Relaxed structures: Sc3Te4

One point defect at a time was put into Sc3Te4: Sc vacancy (site 2 of 2); Te vacancy (4-fold site); Te interstitial. The perfect cell has 28 atoms. Its lattice was held, and the atoms relaxed.

Sc3Te4 (Pbam), relaxed in r2SCAN:
{"group": "Pbam", "cell": {"a": 6.811, "b": 14.36, "c": 4.158}, "sites": [["Sc", "2a", 0, 0, 0], ["Sc", "4h", 0.0131, 0.2484, 0.5], ["Te", "4g", 0.2363, 0.6636, 0], ["Te", "4h", 0.2403, 0.9154, 0.5]]}

Sc3Te4 (Pbam), relaxed in PBEsol:
{"group": "Pbam", "cell": {"a": 6.698, "b": 14.086, "c": 4.066}, "sites": [["Sc", "2a", 0, 0, 0], ["Sc", "4h", 0.0137, 0.2444, 0.5], ["Te", "4g", 0.2288, 0.6612, 0], ["Te", "4h", 0.2498, 0.917, 0.5]]}

A neutral Sc vacancy (site 2 of 2) in Sc3Te4 (Pbam), 28-atom cell, relaxed in r2SCAN:
27
Lattice="-6.811 0 -4.1578 6.811 0 -4.1578 0 -14.3604 0" pbc="T T T"
Sc 0.015 -14.263 -8.303
Te -1.587 -13.214 -6.237
Sc -3.191 -10.872 -6.237
Sc 3.31 -10.657 -6.237
Te 1.703 -8.321 -6.237
Te -1.809 -5.948 -6.237
Sc -0.084 -3.597 -6.237
Sc 3.334 -3.595 -6.237
Te 1.624 -1.234 -6.237
Sc 0.015 -14.263 -4.17
Te -5.03 -11.96 -4.197
Te 5.147 -9.577 -4.196
Sc 3.416 -7.27 -4.221
Te -5.179 -4.823 -4.156
Te 1.632 -4.823 -4.159
Te -1.772 -2.348 -4.154
Te 5.039 -2.348 -4.161
Te 1.781 -11.96 -4.119
Te -1.664 -9.577 -4.119
Sc -3.395 -7.27 -4.095
Te -1.644 -13.11 -2.079
Sc 0.087 -10.774 -2.079
Te 1.843 -8.438 -2.079
Te -1.753 -5.932 -2.079
Sc -0.07 -3.565 -2.079
Sc 3.327 -3.588 -2.079
Te 1.623 -1.226 -2.079

A neutral Sc vacancy (site 2 of 2) in Sc3Te4 (Pbam), 28-atom cell, relaxed in PBEsol:
27
Lattice="-6.698 0 -4.0659 6.698 0 -4.0659 0 -14.0861 0" pbc="T T T"
Sc 0.011 -14.011 -8.121
Te -1.599 -12.943 -6.099
Sc -3.178 -10.608 -6.099
Sc 3.308 -10.417 -6.099
Te 1.623 -8.163 -6.099
Te -1.712 -5.869 -6.099
Sc 3.278 -3.59 -6.099
Sc -0.083 -3.476 -6.099
Te 1.663 -1.185 -6.099
Sc 0.011 -14.011 -4.077
Te -4.942 -11.738 -4.063
Te 1.756 -11.738 -4.069
Te -1.573 -9.372 -4.06
Te 5.125 -9.372 -4.072
Sc 3.361 -7.129 -4.123
Te -5.139 -4.774 -4.064
Te 1.559 -4.774 -4.067
Te -1.79 -2.27 -4.065
Te 4.908 -2.27 -4.067
Sc -3.337 -7.129 -4.009
Te -1.681 -12.891 -2.033
Sc 0.083 -10.624 -2.033
Te 1.739 -8.248 -2.033
Te -1.656 -5.85 -2.033
Sc 3.268 -3.582 -2.033
Sc -0.069 -3.439 -2.033
Te 1.67 -1.172 -2.033

A neutral Te vacancy (4-fold site) in Sc3Te4 (Pbam), 28-atom cell, relaxed in r2SCAN:
27
Lattice="-6.811 0 -4.1578 6.811 0 -4.1578 0 -14.3604 0" pbc="T T T"
Te -1.617 -13.174 -6.237
Sc -3.32 -10.755 -6.237
Sc 0.088 -10.812 -6.237
Te 1.759 -8.401 -6.237
Te -1.789 -5.955 -6.237
Sc -0.132 -3.595 -6.237
Sc 3.365 -3.631 -6.237
Sc -0.026 -14.356 -4.15
Sc 6.785 -14.356 -4.165
Te 1.807 -12.055 -4.167
Te -1.612 -9.537 -4.159
Te 5.199 -9.537 -4.156
Sc -3.417 -7.178 -4.15
Sc 3.394 -7.178 -4.165
Te 1.614 -4.777 -4.179
Te -1.794 -2.326 -4.163
Te 5.017 -2.326 -4.152
Te -5.004 -12.055 -4.149
Te -5.197 -4.777 -4.136
Te -1.633 -13.161 -2.079
Sc -3.32 -10.75 -2.079
Sc 0.091 -10.794 -2.079
Te 1.764 -8.402 -2.079
Te -1.766 -5.968 -2.079
Sc -0.078 -3.56 -2.079
Sc 3.294 -3.602 -2.079
Te 1.636 -1.196 -2.079

A neutral Te vacancy (4-fold site) in Sc3Te4 (Pbam), 28-atom cell, relaxed in PBEsol:
27
Lattice="-6.698 0 -4.0659 6.698 0 -4.0659 0 -14.0861 0" pbc="T T T"
Te -1.658 -12.949 -6.099
Sc 0.088 -10.661 -6.099
Sc -3.262 -10.488 -6.099
Te 1.655 -8.212 -6.099
Te -1.697 -5.875 -6.099
Sc 3.333 -3.647 -6.099
Sc -0.147 -3.512 -6.099
Te -4.873 -11.849 -4.061
Te 1.825 -11.849 -4.071
Te -1.537 -9.319 -4.068
Te 5.161 -9.319 -4.064
Sc -3.357 -7.049 -4.052
Sc 3.341 -7.049 -4.08
Te 1.549 -4.721 -4.088
Te -1.806 -2.254 -4.07
Te 4.892 -2.254 -4.062
Sc -0.029 -14.061 -4.036
Te -5.149 -4.721 -4.044
Te -1.67 -12.913 -2.033
Sc 0.096 -10.621 -2.033
Sc -3.268 -10.475 -2.033
Te 1.672 -8.208 -2.033
Te -1.649 -5.891 -2.033
Sc 3.243 -3.587 -2.033
Sc -0.071 -3.437 -2.033
Te 1.675 -1.142 -2.033
Sc -0.029 -14.061 -0.03

A neutral Te interstitial in Sc3Te4 (Pbam), 28-atom cell, relaxed in PBEsol:
29
Lattice="-6.698 0 -4.0659 6.698 0 -4.0659 0 -14.0861 0" pbc="T T T"
Sc -0.052 -3.816 -6.219
Te -1.693 -12.982 -6.119
Sc -3.273 -10.569 -6.096
Te 1.605 -1.187 -6.068
Sc 0.045 -10.685 -6.034
Te 1.673 -8.353 -5.884
Sc 3.363 -3.405 -5.922
Te -2.063 -5.88 -5.726
Sc -6.626 -14.048 -4.071
Te 1.814 -11.885 -4.071
Te -4.921 -11.797 -4.071
Te 5.159 -9.478 -4.071
Te -1.661 -9.334 -4.071
Sc 3.604 -7.041 -4.071
Sc -4.148 -6.899 -4.071
Te 6.522 -6.133 -4.071
Te 1.647 -4.833 -4.071
Te -4.716 -4.038 -4.071
Te -1.547 -2.408 -4.071
Te 5.098 -2.261 -4.071
Sc -0.031 -0.004 -4.071
Te -2.063 -5.88 -2.415
Te 1.673 -8.353 -2.258
Sc 3.363 -3.405 -2.219
Sc 0.045 -10.685 -2.107
Te 1.605 -1.187 -2.073
Te -1.693 -12.982 -2.023
Sc -3.273 -10.569 -2.046
Sc -0.052 -3.816 -1.923
